Relaxed structures from a DFT study of these cases:
- Au (Fm-3m)
- pseudomorphic Au on bare TiC(100)

They can include metastable forms and reference structures, such as a clean host or a free molecule. Learned potentials proposed many of the starting structures, and made any amorphous part.

Whole layers (AuC4Ti4), relaxed in r2SCAN+rVV10 with the first 4 atoms held:
9
Lattice="2.5421 -1.6947 0 1.6947 2.5421 0 0 0 28.5" pbc="T T F"
Ti 0 0 2
C 2.118 0.424 2
C 0 0 4.16
Ti 2.118 0.424 4.16
Ti 0 0 6.29
C 2.118 0.424 6.327
Ti 2.118 0.424 8.412
C 0 0 8.464
Au 0 0 10.62

Whole layers (AuC4Ti4), relaxed in r2SCAN+rVV10 with the first 4 atoms held:
9
Lattice="2.5421 -1.6947 0 1.6947 2.5421 0 0 0 28.5" pbc="T T F"
Ti 0 0 2
C 2.118 0.424 2
C 0 0 4.16
Ti 2.118 0.424 4.16
Ti 0 0 6.314
C 2.118 0.424 6.315
C 0 0 8.467
Ti 2.118 0.424 8.455
Au 2.118 0.424 11.227

Whole layers (AuC4Ti4), relaxed in r2SCAN+rVV10 with the first 4 atoms held:
9
Lattice="2.5421 -1.6947 0 1.6947 2.5421 0 0 0 28.5" pbc="T T F"
Ti 0 0 2
C 2.118 0.424 2
C 0 0 4.16
Ti 2.118 0.424 4.16
Ti 0 0 6.301
C 2.118 0.424 6.32
Ti 2.119 0.424 8.431
C 0 0 8.486
Au 1.271 -0.848 10.84

Whole layers (AuC4Ti4), relaxed in PBEsol with the first 4 atoms held:
9
Lattice="2.5421 -1.6947 0 1.6947 2.5421 0 0 0 28.5" pbc="T T F"
Ti 0 0 2
C 2.118 0.424 2
C 0 0 4.16
Ti 2.118 0.424 4.16
Ti 0 0 6.271
C 2.118 0.424 6.304
C 0 0 8.423
Ti 2.118 0.424 8.374
Au 0 0 10.538

Whole layers (AuC4Ti4), relaxed in rev-vdW-DF2 with the first 4 atoms held:
9
Lattice="2.5421 -1.6947 0 1.6947 2.5421 0 0 0 28.5" pbc="T T F"
Ti 0 0 2
C 2.118 0.424 2
C 0 0 4.16
Ti 2.118 0.424 4.16
Ti 0 0 6.289
C 2.118 0.424 6.323
Ti 2.118 0.424 8.409
C 0 0 8.464
Au 0 0 10.632

Whole layers (AuC4Ti4), relaxed in RPBE with the first 4 atoms held:
9
Lattice="2.5421 -1.6947 0 1.6947 2.5421 0 0 0 28.5" pbc="T T F"
Ti 0 0 2
C 2.118 0.424 2
C 0 0 4.16
Ti 2.118 0.424 4.16
Ti 0 0 6.317
C 2.118 0.424 6.356
C 0 0 8.543
Ti 2.118 0.424 8.467
Au 0 0 10.764

Whole layers (Au2C4Ti4), relaxed in r2SCAN+rVV10 with the first 4 atoms held:
10
Lattice="2.5421 -1.6947 0 1.6947 2.5421 0 0 0 28.5" pbc="T T F"
Ti 0 0 2
C 2.118 0.424 2
C 0 0 4.16
Ti 2.118 0.424 4.16
C 2.118 0.423 6.328
Ti 4.236 0.847 6.29
Ti 2.117 0.423 8.401
C 4.236 0.847 8.456
Au 4.235 0.847 10.585
Au 2.117 0.424 12.414

Whole layers (Au2C4Ti4), relaxed in r2SCAN+rVV10 with the first 4 atoms held:
10
Lattice="2.5421 -1.6947 0 1.6947 2.5421 0 0 0 28.5" pbc="T T F"
Ti 0 0 2
C 2.118 0.424 2
C 0 0 4.16
Ti 2.118 0.424 4.16
Ti 0 0 6.303
C 2.118 0.424 6.323
Ti 2.118 0.424 8.433
C 0 0 8.482
Au 2.118 0.424 11.298
Au 0 0 13.103

Whole layers (Au2C4Ti4), relaxed in PBEsol with the first 4 atoms held:
10
Lattice="2.5421 -1.6947 0 1.6947 2.5421 0 0 0 28.5" pbc="T T F"
Ti 0 0 2
C 2.118 0.424 2
C 0 0 4.16
Ti 2.118 0.424 4.16
Ti 0 0 6.271
C 2.118 0.424 6.303
C 0 0 8.414
Ti 2.118 0.424 8.364
Au 0 0 10.517
Au 2.118 0.424 12.318

Whole layers (Au2C4Ti4), relaxed in rev-vdW-DF2 with the first 4 atoms held:
10
Lattice="2.5421 -1.6947 0 1.6947 2.5421 0 0 0 28.5" pbc="T T F"
Ti 0 0 2
C 2.118 0.424 2
C 0 0 4.16
Ti 2.118 0.424 4.16
Ti 0 0 6.288
C 2.118 0.424 6.325
Ti 2.118 0.424 8.399
C 0 0 8.454
Au 0 0 10.589
Au 2.118 0.424 12.462

Whole layers (Au2C4Ti4), relaxed in RPBE with the first 4 atoms held:
10
Lattice="2.5421 -1.6947 0 1.6947 2.5421 0 0 0 28.5" pbc="T T F"
Ti 0 0 2
C 2.118 0.424 2
C 0 0 4.16
Ti 2.118 0.424 4.16
Ti 0 0 6.315
C 2.118 0.424 6.359
C 0 0 8.533
Ti 2.118 0.424 8.456
Au 0 0 10.701
Au 2.118 0.424 12.648

Whole layers (Au3C4Ti4), relaxed in r2SCAN+rVV10 with the first 4 atoms held:
11
Lattice="2.5421 -1.6947 0 1.6947 2.5421 0 0 0 28.5" pbc="T T F"
Ti 0 0 2
C 2.118 0.424 2
C 0 0 4.16
Ti 2.118 0.424 4.16
Ti 0 0 6.294
C 2.118 0.424 6.325
Ti 2.118 0.424 8.41
C 0 0 8.453
Au 0 0 10.595
Au 2.118 0.424 12.49
Au 0 0 14.332

Whole layers (Au3C4Ti4), relaxed in r2SCAN+rVV10 with the first 4 atoms held:
11
Lattice="2.5421 -1.6947 0 1.6947 2.5421 0 0 0 28.5" pbc="T T F"
Ti 0 0 2
C 2.118 0.424 2
C 0 0 4.16
Ti 2.118 0.424 4.16
Ti 0 0 6.286
C 2.119 0.424 6.321
Ti 2.119 0.424 8.401
C 0 0 8.543
Au 1.272 -0.846 10.763
Au 0.848 1.271 12.635
Au 1.271 -0.848 14.467

Whole layers (Au3C4Ti4), relaxed in PBEsol with the first 4 atoms held:
11
Lattice="2.5421 -1.6947 0 1.6947 2.5421 0 0 0 28.5" pbc="T T F"
Ti 0 0 2
C 2.118 0.424 2
C 0 0 4.16
Ti 2.118 0.424 4.16
Ti 0 0 6.275
C 2.118 0.424 6.301
C 0 0 8.412
Ti 2.118 0.424 8.372
Au 0 0 10.525
Au 2.118 0.424 12.4
Au 0 0 14.204

Whole layers (Au3C4Ti4), relaxed in rev-vdW-DF2 with the first 4 atoms held:
11
Lattice="2.5421 -1.6947 0 1.6947 2.5421 0 0 0 28.5" pbc="T T F"
Ti 0 0 2
C 2.118 0.424 2
C 0 0 4.16
Ti 2.118 0.424 4.16
Ti 0 0 6.292
C 2.118 0.424 6.321
Ti 2.118 0.424 8.408
C 0 0 8.452
Au 0 0 10.601
Au 2.118 0.424 12.534
Au 0 0 14.423

Whole layers (Au3C4Ti4), relaxed in RPBE with the first 4 atoms held:
11
Lattice="2.5421 -1.6947 0 1.6947 2.5421 0 0 0 28.5" pbc="T T F"
Ti 0 0 2
C 2.118 0.424 2
C 0 0 4.16
Ti 2.118 0.424 4.16
Ti 0 0 6.321
C 2.118 0.424 6.357
C 0 0 8.533
Ti 2.118 0.424 8.465
Au 0 0 10.719
Au 2.118 0.424 12.736
Au 0 0 14.715
